Relaxed structures: P6/mmm SrPd5(0001) on P63/mmc Ru(10-11)

2 cells of SrPd5(0001) on 4 of Ru(10-11), with [11-20] along [1-210]; the film is strained by +4.3% and +0.2% in the plane and −1.7% along its normal. The learned potential PET-MAD placed the film on the substrate, for up to three pairs of terminations. DFT then relaxed up to 6 Å on each side of the interface, with the rest of the substrate held and the rest of the film rigid, and the same atoms of each slab alone.

The interface (30 Pd, 48 Ru and 6 Sr atoms), relaxed in r2SCAN+rVV10:
84
Lattice="-5.3983 0 0 0 -9.7305 0 0 0 38.4" pbc="T T F"
Ru -2.7 -5.038 7.641
Ru -0.001 -5.038 7.641
Ru -4.05 -0.173 7.641
Ru -1.351 -0.173 7.641
Ru -4.049 -7.259 7.926
Ru -1.35 -7.259 7.926
Ru -2.699 -2.393 7.926
Ru 0 -2.393 7.926
Ru -2.701 -8.813 9.598
Ru -0.002 -8.813 9.598
Ru -4.051 -3.947 9.598
Ru -1.352 -3.947 9.598
Ru -2.7 -6.187 9.902
Ru 0 -6.187 9.902
Ru -4.049 -1.321 9.902
Ru -1.35 -1.321 9.902
Ru -4.049 -7.674 11.651
Ru -1.35 -7.674 11.651
Ru -2.7 -2.808 11.651
Ru -0.001 -2.808 11.651
Ru -4.049 -5.054 11.988
Ru -1.35 -5.054 11.988
Ru -2.7 -0.189 11.988
Ru 0 -0.189 11.988
Ru -5.397 -6.54 13.681
Ru -2.702 -6.545 13.681
Ru -4.048 -1.679 13.681
Ru -1.352 -1.674 13.68
Ru -4.049 -8.789 14.022
Ru -1.359 -8.778 14.031
Ru -5.39 -3.913 14.031
Ru -2.7 -3.924 14.022
Ru -1.333 -5.396 15.731
Ru -0.018 -0.531 15.731
Ru -4.05 -5.401 15.761
Ru -2.7 -0.535 15.761
Ru -5.394 -7.642 16.084
Ru -2.707 -7.629 16.094
Ru -4.042 -2.764 16.093
Ru -1.356 -2.776 16.085
Ru -4.079 -9.171 17.743
Ru -2.672 -4.305 17.743
Ru -1.357 -9.162 17.758
Ru -5.391 -4.296 17.757
Ru -1.374 -6.53 18.029
Ru -5.376 -1.666 18.029
Ru -4.045 -6.498 18.112
Ru -2.704 -1.633 18.112
Pd -2.83 -8.153 19.844
Pd -3.919 -3.287 19.844
Pd -0.148 -7.909 19.858
Pd -1.204 -3.045 19.858
Pd -2.364 -5.505 20.158
Pd -4.389 -0.64 20.158
Pd -1.906 -7.269 22.128
Pd -4.847 -2.403 22.127
Pd -4.585 -8.655 22.158
Sr -4.798 -5.53 22.203
Pd -2.167 -3.791 22.158
Sr -1.954 -0.665 22.201
Pd -3.327 -7.966 24.331
Pd -0.63 -7.951 24.323
Pd -2.035 -5.53 24.265
Pd -3.425 -3.1 24.33
Pd -0.724 -3.086 24.324
Pd -4.718 -0.664 24.265
Sr -4.727 -5.522 26.358
Sr -2.028 -0.657 26.358
Pd -4.726 -8.776 26.452
Pd -2.026 -7.132 26.451
Pd -2.027 -3.911 26.452
Pd -4.725 -2.267 26.451
Pd -3.374 -7.955 28.58
Pd -0.677 -7.955 28.58
Pd -2.024 -5.52 28.602
Pd -3.376 -3.09 28.58
Pd -0.675 -3.09 28.58
Pd -4.723 -0.655 28.602
Sr -4.727 -5.52 30.418
Sr -2.028 -0.654 30.418
Pd -4.725 -8.708 30.76
Pd -2.027 -7.191 30.758
Pd -2.026 -3.843 30.76
Pd -4.726 -2.325 30.758

The strained slab of P6/mmm SrPd5(0001) alone (30 Pd and 6 Sr atoms), relaxed in r2SCAN+rVV10:
36
Lattice="-5.3983 0 0 0 -9.7305 0 0 0 24" pbc="T T F"
Pd -3.378 -7.96 6.651
Pd -0.679 -7.962 6.651
Pd -2.027 -5.529 6.696
Pd -3.378 -3.097 6.651
Pd -0.679 -3.094 6.651
Pd -4.727 -0.663 6.696
Sr -4.728 -5.529 8.613
Sr -2.028 -0.664 8.613
Pd -4.727 -8.753 8.805
Pd -2.028 -7.172 8.805
Pd -2.028 -3.887 8.805
Pd -4.727 -2.306 8.805
Pd -3.379 -7.962 10.926
Pd -0.679 -7.962 10.925
Pd -2.029 -5.53 10.901
Pd -3.378 -3.097 10.925
Pd -0.679 -3.097 10.926
Pd -4.729 -0.664 10.901
Sr -4.729 -5.531 12.967
Sr -2.03 -0.666 12.967
Pd -4.729 -8.785 13.061
Pd -2.028 -7.141 13.06
Pd -2.03 -3.92 13.061
Pd -4.727 -2.276 13.06
Pd -3.376 -7.964 15.189
Pd -0.679 -7.964 15.189
Pd -2.027 -5.529 15.211
Pd -3.378 -3.098 15.189
Pd -0.677 -3.099 15.189
Pd -4.726 -0.664 15.211
Sr -4.73 -5.529 17.027
Sr -2.031 -0.663 17.027
Pd -4.728 -8.717 17.369
Pd -2.03 -7.2 17.367
Pd -2.029 -3.852 17.369
Pd -4.729 -2.334 17.367

The interface (30 Pd, 48 Ru and 6 Sr atoms), relaxed in r2SCAN+rVV10:
84
Lattice="-5.3983 0 0 0 -9.7305 0 0 0 38.4" pbc="T T F"
Ru -2.7 -5.038 7.569
Ru -0.001 -5.038 7.569
Ru -4.05 -0.173 7.569
Ru -1.351 -0.173 7.569
Ru -4.049 -7.259 7.853
Ru -1.35 -7.259 7.853
Ru -2.699 -2.393 7.853
Ru 0 -2.393 7.853
Ru -2.701 -8.813 9.525
Ru -0.002 -8.813 9.525
Ru -4.051 -3.947 9.525
Ru -1.352 -3.947 9.525
Ru -2.7 -6.187 9.829
Ru 0 -6.187 9.829
Ru -4.049 -1.321 9.829
Ru -1.35 -1.321 9.829
Ru -4.049 -7.674 11.579
Ru -1.35 -7.674 11.579
Ru -2.7 -2.808 11.579
Ru -0.001 -2.808 11.579
Ru -4.049 -5.054 11.915
Ru -1.35 -5.054 11.915
Ru -2.7 -0.189 11.915
Ru 0 -0.189 11.915
Ru -2.707 -6.535 13.61
Ru -0.004 -6.546 13.61
Ru -4.046 -1.681 13.61
Ru -1.343 -1.67 13.609
Ru -4.056 -8.791 13.948
Ru -5.392 -3.926 13.948
Ru -1.357 -8.777 13.956
Ru -2.693 -3.912 13.956
Ru -4.064 -5.391 15.689
Ru -1.353 -5.403 15.675
Ru -5.384 -0.525 15.689
Ru -2.697 -0.538 15.675
Ru -2.743 -7.644 16.003
Ru -0.003 -7.644 16.021
Ru -4.047 -2.779 16.02
Ru -1.306 -2.778 16.003
Ru -1.36 -9.167 17.65
Ru -2.69 -4.302 17.65
Ru -4.008 -9.15 17.717
Ru -0.042 -4.285 17.717
Ru -1.383 -6.571 17.944
Ru -2.667 -1.706 17.944
Ru -4.176 -6.481 17.997
Ru -5.272 -1.616 17.997
Pd -3.033 -7.64 19.932
Pd -1.017 -2.775 19.932
Pd -0.617 -5.6 20.093
Pd -3.433 -0.735 20.093
Sr -0.549 -9.012 20.656
Sr -3.501 -4.147 20.656
Pd -4.676 -6.6 22.183
Pd -1.994 -6.584 22.23
Pd -4.772 -1.735 22.183
Pd -2.056 -1.718 22.231
Pd -3.312 -9 22.334
Pd -0.738 -4.135 22.334
Pd -3.382 -7.332 24.415
Pd -0.641 -5.815 24.406
Pd -0.667 -2.467 24.415
Pd -3.411 -0.95 24.406
Sr -0.688 -9.008 24.585
Sr -3.363 -4.143 24.586
Pd -3.377 -9.004 26.576
Pd -4.725 -6.575 26.568
Pd -2.023 -6.576 26.569
Pd -0.677 -4.138 26.576
Pd -4.722 -1.711 26.569
Pd -2.026 -1.709 26.568
Pd -3.374 -7.371 28.694
Pd -0.673 -5.765 28.692
Pd -0.675 -2.506 28.694
Pd -3.372 -0.899 28.692
Sr -0.674 -9 28.812
Sr -3.373 -4.135 28.812
Pd -3.373 -9 30.822
Pd -0.674 -4.135 30.822
Pd -4.725 -6.566 30.857
Pd -2.025 -6.573 30.855
Pd -4.724 -1.708 30.855
Pd -2.026 -1.7 30.857

The strained slab of P6/mmm SrPd5(0001) alone (30 Pd and 6 Sr atoms), relaxed in r2SCAN+rVV10:
36
Lattice="-5.3983 0 0 0 -9.7305 0 0 0 24" pbc="T T F"
Pd -3.377 -7.306 6.616
Pd -0.675 -5.875 6.616
Pd -0.677 -2.44 6.616
Pd -3.374 -1.009 6.616
Sr -0.676 -9.023 7
Sr -3.376 -4.158 7
Pd -3.376 -9.024 8.77
Pd -4.725 -6.591 8.821
Pd -2.026 -6.591 8.819
Pd -0.676 -4.159 8.77
Pd -4.725 -1.726 8.82
Pd -2.026 -1.726 8.821
Pd -3.374 -7.425 10.938
Pd -0.677 -5.759 10.938
Pd -0.675 -2.56 10.938
Pd -3.376 -0.893 10.939
Sr -0.676 -9.025 11.047
Sr -3.375 -4.16 11.047
Pd -3.377 -9.024 13.086
Pd -4.726 -6.595 13.077
Pd -2.024 -6.596 13.079
Pd -0.678 -4.159 13.086
Pd -4.723 -1.731 13.079
Pd -2.026 -1.73 13.077
Pd -3.374 -7.391 15.204
Pd -0.673 -5.785 15.202
Pd -0.675 -2.526 15.204
Pd -3.372 -0.92 15.202
Sr -0.674 -9.021 15.322
Sr -3.374 -4.156 15.322
Pd -3.374 -9.02 17.331
Pd -0.674 -4.155 17.331
Pd -4.726 -6.586 17.366
Pd -2.025 -6.593 17.365
Pd -4.724 -1.728 17.365
Pd -2.027 -1.721 17.366
